Relaxed structures: amorphous Ag20Ga13Se67

A learned potential made each cell by melting and quenching, and DFT then relaxed it at 0 K.

A cell of the glass, with its volume free (Ag19Ga13Se65), relaxed in r2SCAN+rVV10:
97
Lattice="13.4001 0 0 0 13.4001 0 0 0 13.4001" pbc="T T T"
Se 6.21 1.89 0.052
Ga 10.589 13.065 0.191
Ag 10.678 9.398 0.417
Ag 7.119 5.559 0.824
Se 1.759 9.08 0.985
Se 6.45 11.421 0.977
Se 12.809 12.498 1.023
Se 8.558 3.452 1.071
Se 10.745 4.633 1.148
Se 5.629 7.587 1.328
Ag 3.064 6.775 1.377
Ga 5.199 0.136 1.458
Ag 12.603 7.378 1.52
Se 2.907 12.7 1.464
Ag 0.844 2.822 1.633
Ag 9.57 6.851 2.181
Se 9.665 13.333 2.396
Ga 8.347 11.364 2.506
Se 11.839 3.128 2.631
Se 5.235 3.874 2.565
Ag 12.375 10.274 2.565
Se 9.791 9.44 2.827
Ag 3.251 10.422 2.839
Se 3.035 4.698 3.124
Ag 7.926 1.78 3.19
Ag 7.828 4.645 3.447
Se 5.27 1.617 3.459
Se 0.072 6.586 3.733
Se 6 7.874 3.651
Se 1.698 1.512 3.821
Se 4.977 11.949 4.112
Se 3.868 8.315 4.34
Se 13.188 0.211 4.372
Ga 12.006 4.82 4.403
Se 0.928 10.111 4.373
Se 7.117 11.163 4.639
Se 9.743 5.735 4.884
Ag 12.109 8.345 5.003
Se 9.36 1.807 5.466
Se 3.112 4.7 5.499
Se 0.945 12.048 5.734
Ga 1.593 2.823 5.884
Se 10.677 11.53 5.944
Se 9.941 9.223 6.086
Ag 3.662 13.024 6.138
Ag 8.366 12.919 6.318
Ag 11.73 1.337 6.408
Se 12.834 3.719 6.373
Ga 8.835 3.943 6.419
Se 6.423 4.08 6.458
Se 6.049 0.633 6.645
Se 6.426 6.464 6.902
Ag 3.681 6.844 7.109
Se 6.05 9.604 7.099
Se 0.18 9.62 7.422
Se 2.215 1.258 7.568
Se 0.946 7.49 8.023
Se 12.127 6.356 8.221
Se 3.163 11.355 8.39
Ga 10.951 11.741 8.367
Se 9.688 4.72 8.527
Ag 10.583 8.46 8.521
Se 4.173 9.18 8.492
Se 12.207 0.387 8.837
Se 6.125 1.003 8.938
Ga 7.758 6.206 8.925
Se 8.685 12.196 8.911
Ag 5.192 3.465 9.01
Ga 7.445 10.132 8.965
Se 3.058 4.952 9.055
Se 12.399 10.153 9.458
Se 13.298 3.224 9.823
Ga 4.774 12.528 9.768
Ag 2.474 2.507 10.008
Se 8.491 8.245 9.989
Se 10.619 1.65 10.093
Se 12.938 5.394 10.304
Se 7.382 4.385 10.507
Se 1.9 8.599 10.619
Se 5.981 10.728 10.878
Ga 2.931 6.392 10.97
Se 3.618 0.406 11.38
Se 5.165 7.064 11.566
Se 7.507 0.915 11.764
Se 10.476 6.331 11.977
Se 5.594 4.817 12.095
Se 0.13 12.305 12.148
Se 9.838 11.289 12.16
Ag 0.395 1.712 12.304
Ga 7.535 11.981 12.283
Se 11.115 1.77 12.418
Se 12.248 7.836 12.439
Se 3.104 9.639 12.491
Ga 2.471 12.1 12.583
Se 1.688 5.442 12.898
Se 2.431 3.17 13.023
Se 8.691 7.375 12.992

A cell of the glass, with its volume free (Ag21Ga13Se69), relaxed in r2SCAN+rVV10:
103
Lattice="13.6777 0 0 0 13.6777 0 0 0 13.6777" pbc="T T T"
Se 2.098 0.551 0.123
Se 1.336 4.916 0.277
Se 13.048 12.049 0.271
Ag 11.398 9.856 0.46
Se 13.611 8.388 0.57
Se 9.676 11.941 0.603
Se 9.472 3.913 0.83
Se 7.331 5.096 0.787
Se 7.26 11.773 0.822
Ag 1.553 10.624 0.992
Ga 8.543 1.56 1.219
Se 4.097 11.144 1.159
Se 4.376 3.531 1.374
Ag 4.83 6.61 1.782
Se 8.781 7.261 1.794
Ga 2.617 2.034 1.958
Ag 2.187 7.845 2.018
Se 12.744 1.708 2.145
Se 10.172 0.02 2.176
Se 0.747 3.474 2.54
Se 6.578 1.426 2.693
Se 4.352 9.386 2.733
Ga 9.942 5.311 2.778
Se 10.406 8.886 2.833
Ag 5.109 12.915 2.754
Ag 0.311 13.012 2.802
Ag 6.748 8.442 2.977
Se 12.135 6.035 3.224
Se 4.99 4.646 3.369
Se 11.011 2.558 3.562
Se 0.656 10.461 3.589
Se 2.819 0.417 3.748
Se 8.633 10.251 3.724
Se 1.385 6.935 4.349
Ag 2.608 4.707 4.466
Se 8.659 4.574 4.662
Se 7.411 1.687 4.888
Se 6.144 11.611 5.002
Ag 12.334 11.56 4.955
Ga 11.297 7.24 5.106
Se 2.422 10.692 5.139
Se 2.647 2.123 5.486
Se 5.098 7.849 5.491
Se 13.203 0.367 5.564
Ga 11.848 2.425 5.822
Se 8.941 6.655 5.778
Ga 2.689 8.264 5.777
Ga 9.47 10.209 6.03
Ga 7.457 13.265 6.076
Se 9.858 12.615 6.176
Se 11.703 9.347 6.293
Se 13.513 3.979 6.584
Ga 5.988 9.798 6.616
Se 4.453 1.575 6.839
Ag 6.163 6.12 7.004
Se 9.818 2.642 7.06
Se 12.495 6.066 7.082
Se 8.077 9.174 7.65
Se 13.524 13.059 7.714
Ag 1.732 10.985 7.761
Ag 10.104 5.242 7.885
Se 1.731 8.25 7.999
Se 3.313 13.661 8.234
Se 6.629 3.966 8.306
Se 2.603 4.441 8.416
Se 4.655 10.691 8.412
Se 7.191 13.66 8.468
Ga 9.585 13.207 8.556
Se 1.234 0.944 8.83
Se 10.816 1.551 8.953
Ag 7.364 11.145 9.272
Ga 3.613 8.736 9.381
Ga 4.696 4.91 9.507
Ag 11.822 6.46 9.743
Se 8.307 4.94 9.775
Se 12.849 4.019 9.891
Se 5.403 7.19 9.858
Se 10.106 11.644 10.245
Se 12.726 8.851 10.341
Se 1.619 11.745 10.352
Se 1.521 3.99 10.494
Ag 12.693 11.505 10.513
Se 4.275 1.631 10.861
Ag 9.539 2.744 10.966
Se 2.652 9.907 11.447
Se 6.462 9.917 11.477
Se 4.614 3.885 11.707
Se 10.236 8.792 11.846
Ag 10.06 0.062 12.034
Ga 0.727 8.401 11.966
Se 12.062 3.528 12.06
Ag 7.244 4.021 12.056
Se 2.29 6.391 12.075
Se 10.521 6.473 12.121
Se 12.677 13.572 12.148
Se 6.833 12.204 12.262
Ag 6.132 6.628 12.485
Se 7.859 1.382 12.604
Se 4.294 0.347 12.744
Ag 0.569 2.287 12.739
Se 7.904 8.707 12.873
Ag 12.688 5.897 13.422
Se 3.81 7.739 13.426

A cell of the glass, with its volume free (Ag19Ga13Se65), relaxed in r2SCAN+rVV10:
97
Lattice="13.4967 0 0 0 13.4967 0 0 0 13.4967" pbc="T T T"
Se 10.918 7.608 0.096
Ga 3.342 12.848 0.11
Se 11.294 1.149 0.199
Ag 11.219 3.734 0.253
Se 8.508 4.552 0.472
Ga 8.698 6.981 0.604
Se 4.893 5.372 0.731
Se 1.039 12.763 1.097
Se 9.276 0.574 1.364
Se 4.883 9.87 1.575
Se 11.712 5.957 1.671
Se 0.49 6.512 1.683
Se 10.809 10.886 1.809
Se 4.832 12.264 1.89
Se 4.221 1.673 2.187
Ga 6.773 5.218 2.205
Se 0.734 2.917 2.335
Se 2.671 9.027 2.3
Ga 1.057 10.808 2.512
Ga 2.03 0.869 2.706
Se 12.489 9.613 2.83
Se 7.946 7.224 2.873
Ag 12.297 1.26 2.985
Se 10.365 12.941 3.129
Se 6.94 3.521 3.841
Ag 0.87 7.388 4.013
Se 10.233 3.235 4.057
Se 4.448 6.668 4.331
Se 2.678 4.959 4.432
Se 6.283 9.243 4.376
Ag 4.318 2.886 4.569
Ag 8.918 5.564 4.729
Se 1.187 11.515 4.938
Se 2.467 13.486 4.862
Se 12.402 3.758 4.993
Se 4.504 10.449 5.454
Se 7.185 0.728 5.573
Se 12.525 12.343 5.564
Ag 6.041 4.988 5.736
Se 10.89 7.217 5.67
Se 9.798 9.291 5.672
Ag 13.116 1.376 5.788
Ga 9.092 2.455 6.103
Ga 3.74 8.277 6.114
Se 7.607 8.55 6.316
Se 1.382 7.837 6.476
Se 5.124 1.439 6.62
Se 7.823 12.201 6.697
Ga 2.206 5.567 6.757
Se 8.16 4.353 7.206
Se 1.691 2.223 7.315
Se 10.664 1.208 7.362
Ag 12.085 4.441 7.507
Se 4.438 5.333 7.758
Ag 5.499 11.579 7.831
Se 10.703 6.644 8.025
Se 3.041 12.582 8.015
Se 5.041 7.593 8.056
Ag 12.586 11.659 8.096
Se 1.049 4.257 8.395
Ga 9.249 13.136 8.484
Se 1.549 10.802 8.564
Ag 5.724 2.725 8.806
Se 11.558 8.638 9
Ga 2.147 0.917 9.351
Se 8.096 9.359 9.376
Se 7.357 0.637 9.724
Se 11.003 3.152 9.669
Se 2.125 7.715 9.716
Ag 8.516 3.722 9.766
Se 10.696 11.87 9.84
Se 5.908 9.99 9.863
Ag 7.563 6.914 10.055
Se 3.66 2.303 10.522
Se 6.309 4.768 10.489
Ga 13.356 7.993 10.476
Se 0.492 0.248 10.931
Ga 1.226 11.456 10.853
Ag 11.281 0.72 10.979
Ag 6.324 12.18 11.224
Se 10.956 4.989 11.315
Se 13.196 5.71 11.28
Se 8.428 1.657 11.613
Se 3.574 11.593 11.635
Se 3.235 6.971 11.712
Se 8.897 9.577 11.868
Se 13.331 9.922 12.101
Ag 4.29 9.215 12.519
Se 7.138 8.11 12.65
Ag 11.287 11.844 12.71
Ga 6.374 4.175 12.785
Se 8.365 11.589 12.835
Se 3.541 1.886 13.044
Se 6.515 1.719 13.074
Ag 1.783 5.292 13.083
Ag 1.617 8.391 13.4
Se 1.143 2.773 13.482

A cell of the glass, with its volume free (Ag21Ga13Se69), relaxed in r2SCAN+rVV10:
103
Lattice="13.7404 0 0 0 13.7404 0 0 0 13.7404" pbc="T T T"
Se 12.962 2.608 0.047
Ag 8.65 13.037 0.099
Se 6.259 12.304 0.295
Se 6.291 2.292 0.591
Se 3.879 9.537 0.555
Se 2.508 0.207 0.672
Se 0.368 10.805 0.762
Se 9.341 6.761 0.965
Ga 11.966 11.73 1.283
Se 9.551 4.425 1.475
Ag 6.548 4.714 1.54
Se 13.325 8.044 1.508
Se 1.952 2.383 1.57
Se 6.623 10.357 1.614
Ag 11.208 1.891 1.721
Ag 5.07 0.228 1.817
Se 12.753 5.746 1.806
Se 10.202 10.211 1.887
Ga 2.721 6.077 2.016
Ga 1.237 12.52 2.168
Se 7.355 7.172 2.396
Se 2.955 8.443 2.477
Se 8.9 1.287 2.571
Ag 9.241 12.456 2.932
Se 12.8 13.438 2.882
Se 0.85 4.999 3.121
Se 4.489 5.097 3.304
Se 5.654 10.894 3.669
Se 13.431 8.776 3.789
Ag 5.012 8.073 4.033
Ga 11.011 9.19 3.978
Se 2.313 11.73 4.148
Se 5.171 1.214 4.172
Ga 3.714 3.147 4.496
Ga 8.273 6.499 4.615
Ga 9.339 2.352 4.689
Se 10.582 6.921 4.731
Se 11.646 2.993 4.833
Se 7.595 4.091 4.884
Ag 13.431 11.647 4.884
Se 7.51 11.709 4.874
Ga 3.176 0.038 5.012
Se 1.679 1.942 5.054
Ag 11.71 0.262 5.23
Ag 0.093 6.556 5.295
Se 10.764 10.972 5.568
Se 6.746 7.796 5.876
Se 2.652 7.645 6.045
Ag 8.6 9.636 6.143
Ag 6.572 0.15 6.342
Se 9.192 0.546 6.3
Se 4.176 4.002 6.844
Se 13.422 9.868 6.805
Ga 6.597 3.989 7.092
Ga 11.904 3.419 7.181
Se 4.083 13.174 7.202
Se 4.723 10.887 7.288
Se 1.912 9.47 7.439
Se 12.984 13.237 7.362
Se 13.713 4.968 7.456
Ag 1.586 2.687 7.61
Ga 3.529 6.162 7.739
Ga 9.015 1.826 8.325
Se 6.872 11.218 8.25
Se 6.611 1.993 8.438
Se 13.022 1.554 8.5
Se 10.015 3.945 8.542
Se 11.413 7.395 8.553
Se 9.391 8.738 8.61
Se 7.397 5.566 8.749
Se 5.523 6.997 8.944
Ag 12.462 11.153 9.017
Se 1.935 12.676 9.355
Se 9.926 10.816 9.501
Se 2.39 5.879 9.783
Se 3.033 2.352 9.871
Se 12.826 8.552 10.033
Se 9.456 0.226 10.084
Ag 13.622 5.3 10.11
Se 6.376 11.708 10.501
Se 3.534 0.125 10.575
Ag 11.996 0.209 10.704
Ag 7.081 3.55 10.669
Se 3.799 9.005 10.845
Se 0.251 12.147 10.995
Ag 4.43 6.3 11.348
Se 1.238 2.752 11.396
Se 5.975 9.629 11.475
Se 8.018 1.148 11.725
Se 11.568 5.278 11.704
Se 11.323 2.914 12.048
Ag 10.811 10.762 12.037
Se 11.861 8.421 12.149
Se 4.872 2.586 12.448
Se 6.611 5.481 12.545
Se 8.314 7.086 12.52
Se 2.338 9.919 12.5
Ag 0.336 0.428 12.64
Ag 0.008 5.599 13.013
Ag 8.807 3.022 13.233
Ga 2.712 3.401 13.245
Se 11.08 13.027 13.19
Se 2.576 5.822 13.358

A cell of the glass, with its volume free (Ag19Ga13Se65), relaxed in r2SCAN+rVV10:
97
Lattice="13.492 0 0 0 13.492 0 0 0 13.492" pbc="T T T"
Se 1.408 2.266 0.093
Se 7.714 5.99 0.096
Se 12.062 5.778 0.754
Ag 5.371 9.057 0.828
Ga 2.169 10.56 0.835
Se 9.258 1.932 0.856
Ga 4.462 4.166 1.063
Ag 9.045 8.038 1.109
Se 5.56 2.004 1.152
Se 5.684 6.318 1.305
Se 2.027 8.147 1.283
Se 13.007 2.497 1.443
Ag 10.101 4.277 1.837
Ag 12.467 11.285 1.881
Se 9.983 10.24 2.144
Se 2.507 4.61 2.272
Ga 7.859 11.554 2.324
Se 1.539 11.84 2.804
Se 0.239 8.448 2.89
Ga 10 1.147 3.028
Se 12.794 6.315 3.069
Se 6.024 10.263 3.13
Se 12.177 0.075 3.278
Se 8.865 6.136 3.343
Ag 7.25 8.098 3.412
Ag 6.836 2.163 3.452
Se 8.167 13.347 3.898
Se 4.39 0.637 4.149
Se 10.726 3.086 4.315
Se 6.985 4.698 4.347
Ga 3.067 4.969 4.539
Se 9.775 9.534 4.611
Se 2.156 1.24 4.701
Se 2.389 10.872 4.776
Se 3.836 7.227 4.906
Ag 10.684 6.847 5.073
Ag 4.892 11.776 5.178
Se 11.883 10.41 5.264
Ag 1.54 8.4 5.435
Se 0.902 4.27 5.504
Se 11.673 12.733 5.496
Ga 8.754 3.529 5.554
Se 4.807 3.927 5.972
Ag 5.77 1.216 6.227
Se 12.692 7.612 6.545
Se 7.231 8.838 6.492
Ag 0.736 11.904 6.599
Se 8.305 1.517 6.813
Ga 4.664 6.24 6.917
Se 1.91 0.837 6.969
Se 9.305 5.428 6.964
Se 6.593 11.139 7.061
Se 0.42 5.686 7.323
Ag 2.471 3.332 7.718
Ag 9.35 9.796 7.666
Ag 4.256 10.717 7.837
Se 2.121 9.427 7.882
Se 11.925 2.668 7.968
Ag 10.673 0.444 8.119
Se 6.345 7.419 8.121
Se 4.919 1.906 8.792
Se 10.255 4.307 8.802
Se 3.441 5.623 8.891
Ga 12.303 8.492 8.901
Se 12.957 10.848 8.861
Ga 8.449 2.474 9.013
Se 10.643 11.586 8.975
Se 6.383 3.631 9.447
Ga 2.25 7.647 9.426
Se 10.071 8.056 9.513
Se 3.286 12.332 9.745
Se 0.087 6.926 10.206
Ga 12.595 2.551 10.316
Se 1.455 2.941 10.259
Se 6.498 10.231 10.358
Se 9.167 0.851 10.547
Ag 7.185 12.758 10.5
Se 4.774 0.462 10.808
Ga 4.204 10.587 11.209
Ag 4.757 6.245 11.279
Se 7.272 6.884 11.445
Ag 10.197 9.799 11.369
Se 3.211 8.411 11.536
Se 12.141 0.402 11.587
Se 11.272 3.995 11.691
Se 4.221 3.828 12.157
Se 1.367 4.28 12.226
Se 7.31 9.271 12.441
Se 6.407 2.699 12.486
Ag 0.475 8.155 12.512
Se 0.774 13.299 12.548
Se 0.138 10.904 12.964
Ga 11.325 2.15 13.215
Se 11.376 7.773 13.228
Se 10.1 11.6 13.172
Se 4.206 11.47 13.448
Se 7.737 11.894 13.368

A cell of the glass, with its volume free (Ag21Ga13Se69), relaxed in r2SCAN+rVV10:
103
Lattice="13.7093 0 0 0 13.7093 0 0 0 13.7093" pbc="T T T"
Se 0.474 2.388 0.165
Se 8.334 13.496 0.314
Se 10.064 6.971 0.37
Se 5.495 2.819 0.486
Se 10.755 10.641 0.455
Se 4.069 12.831 0.603
Ag 1.587 10.032 0.804
Se 7.874 6.654 1.075
Se 0.323 12.178 1.242
Ag 7.949 3.086 1.35
Se 9.916 12.41 1.729
Se 11.408 1.703 1.806
Se 2.027 5.645 2.133
Ag 5.565 0.833 2.227
Se 10.318 3.74 2.229
Ag 11.624 6.233 2.348
Se 13.218 8.498 2.317
Se 6.776 9.89 2.53
Ag 1.421 2.103 2.623
Se 0.049 4.553 2.894
Se 1.784 13.074 2.851
Se 2.901 9.574 3.307
Ga 1.536 7.625 3.456
Se 12.534 1.022 3.781
Se 6.944 3.172 3.796
Se 5.644 6.631 3.787
Se 8.703 9.308 3.813
Se 5.559 11.343 3.904
Se 7.709 5.382 4.039
Se 12.69 10.126 3.983
Ag 3.738 4.837 4.073
Se 6.839 13.31 4.088
Se 3.5 2.216 4.242
Ga 1.247 11.078 4.245
Ag 9.177 11.794 4.474
Ag 10.651 3.82 5.016
Se 11.25 6.601 4.979
Se 9.203 1.599 5.091
Ga 13.313 5.386 5.246
Se 10.938 13.642 5.269
Se 1.382 6.861 5.747
Ag 5.306 3.463 6.007
Ga 5.952 7.442 6.059
Se 8.167 8.498 6.102
Ag 11.629 8.939 6.164
Ag 9.049 5.948 6.311
Se 0.528 0.447 6.404
Ga 2.841 1.248 6.362
Se 4.168 9.004 6.525
Se 12.866 3.451 6.601
Se 0.756 11.812 6.611
Se 4.126 12.909 6.608
Ag 3.011 5.138 6.894
Se 8.098 12.047 7.065
Ga 9.09 2.036 7.481
Se 5.666 5.615 7.558
Ga 6.234 13.368 7.814
Se 6.701 2.029 7.95
Se 2.967 2.812 8.179
Se 9.37 4.363 8.32
Ga 2.74 11.529 8.284
Se 11.3 10.216 8.41
Ga 11.805 4.433 8.541
Se 3.38 7.781 8.459
Se 10.684 0.662 8.624
Se 12.872 6.682 8.722
Se 1.562 9.308 8.708
Se 5.106 10.748 8.843
Ga 8.949 10.702 8.828
Se 7.866 8.432 8.909
Ag 0.858 2.144 9.496
Ag 7.205 5.345 9.79
Ga 11.459 8.305 9.832
Se 5.667 12.716 10.107
Ag 4.649 2.624 10.175
Ag 5.475 8.62 10.215
Se 2.406 5.577 10.297
Se 13.653 13.526 10.257
Se 9.324 7.282 10.443
Ag 7.558 2.598 10.451
Se 12.6 3.513 10.618
Se 1.916 12.287 10.578
Se 9.944 1.361 10.776
Ga 0.066 5.613 10.755
Se 8.304 11.166 11.086
Ag 1.276 9.676 11.313
Se 5.672 6.46 11.605
Ag 3.739 0.065 11.761
Ga 9.52 13.023 11.942
Se 12.57 8.862 11.976
Se 2.184 2.333 12.211
Se 3.299 4.428 12.205
Se 4.196 10.071 12.161
Se 5.879 1.525 12.271
Se 11.696 11.974 12.342
Ag 9.236 9.14 12.432
Se 10.494 5.001 12.476
Se 8.434 3.985 12.612
Se 13.159 6.714 12.818
Ag 13.534 0.085 12.951
Se 2.845 8.383 13.068
Se 6.691 7.916 13.165
Se 5.667 11.285 13.678
